Relaxed structures from a DFT study of C2H4 adsorbed on bare AlN(10-10)

They can include metastable forms and reference structures, such as a clean host or a free molecule. Learned potentials proposed many of the starting structures, and made any amorphous part.

A slab (Al48C2H4N48), relaxed in r2SCAN+rVV10 with the first 48 atoms held:
102
Lattice="10.556 0 0 -4.6852 8.7729 0 0 0 30" pbc="T T F"
N 8.3 0.931 5.001
N 0.482 2.393 5
N 3.22 3.856 5
N 5.958 5.318 5
N -1.861 6.78 5
N 0.877 8.242 5
Al 1.306 0.851 5.201
Al 4.044 2.313 5.201
Al 6.782 3.775 5.202
Al -1.037 5.237 5.201
Al 1.701 6.699 5.201
Al 4.439 8.161 5.201
Al 6.656 0.716 5.763
N 3.024 0.928 5.84
Al -1.162 2.178 5.763
N 5.762 2.39 5.841
Al 1.576 3.64 5.763
N -2.057 3.853 5.841
Al 4.313 5.102 5.763
N 0.681 5.315 5.84
Al -3.505 6.564 5.763
N 3.419 6.777 5.84
Al -0.767 8.026 5.763
N -4.399 8.239 5.84
N 6.92 0.221 7.64
N -0.898 1.683 7.64
N 1.84 3.146 7.64
N 4.577 4.608 7.64
N -3.241 6.07 7.64
N -0.503 7.532 7.64
Al -0.009 0.019 7.68
Al 2.728 1.482 7.68
Al 5.466 2.944 7.681
Al -2.352 4.406 7.681
Al 0.386 5.868 7.68
Al 3.123 7.33 7.68
Al 5.277 0.003 8.512
N 1.644 0.218 8.535
Al 8.015 1.465 8.512
N 4.381 1.681 8.535
Al 0.197 2.927 8.512
N 7.119 3.143 8.536
Al 2.934 4.389 8.512
N -0.699 4.605 8.535
Al 5.673 5.851 8.512
N 2.038 6.067 8.535
Al -2.146 7.314 8.512
N 4.777 7.529 8.535
Al 1.371 0.741 10.347
N 8.297 0.953 10.322
Al 4.099 2.207 10.336
N 0.482 2.418 10.321
Al 6.837 3.661 10.347
N 3.21 3.874 10.313
Al -0.976 5.117 10.347
N 5.936 5.332 10.324
Al 1.765 6.579 10.345
N -1.877 6.795 10.322
Al 4.506 8.043 10.348
N 0.868 8.259 10.32
Al 6.649 0.739 11.165
N 3.034 0.95 11.235
Al -1.169 2.216 11.175
N 5.738 2.395 11.232
Al 1.569 3.694 11.2
N 8.479 3.872 11.221
Al 4.271 5.136 11.204
N 0.661 5.348 11.21
Al 7.023 6.592 11.177
N 3.403 6.811 11.211
Al -0.783 8.046 11.165
N -4.404 8.267 11.222
N 6.935 0.201 13.008
N -0.878 1.664 13.016
Al 5.502 2.974 13.049
N 1.848 3.137 12.989
N 4.579 4.594 13.003
N 7.32 6.043 13.019
N -0.495 7.51 13.009
Al 2.683 1.471 13.056
Al -2.336 4.372 13.101
Al 0.437 5.817 13.096
Al 3.137 7.258 13.097
Al -4.676 8.761 13.102
Al 5.247 0.059 13.634
Al 7.965 1.578 13.646
Al 0.15 3.057 13.647
Al 5.591 5.965 13.649
Al -2.212 7.42 13.649
N 1.667 0.2 13.87
N 4.388 1.669 13.936
N 7.122 3.111 13.866
N -0.694 4.592 13.854
N 2.051 6.043 13.866
N 4.784 7.519 13.855
Al 2.908 4.432 13.973
C 4.209 2.109 15.399
C 3.351 3.372 15.616
H 5.212 2.284 15.801
H 3.78 1.261 15.945
H 2.388 3.08 16.058
H 3.829 3.989 16.385
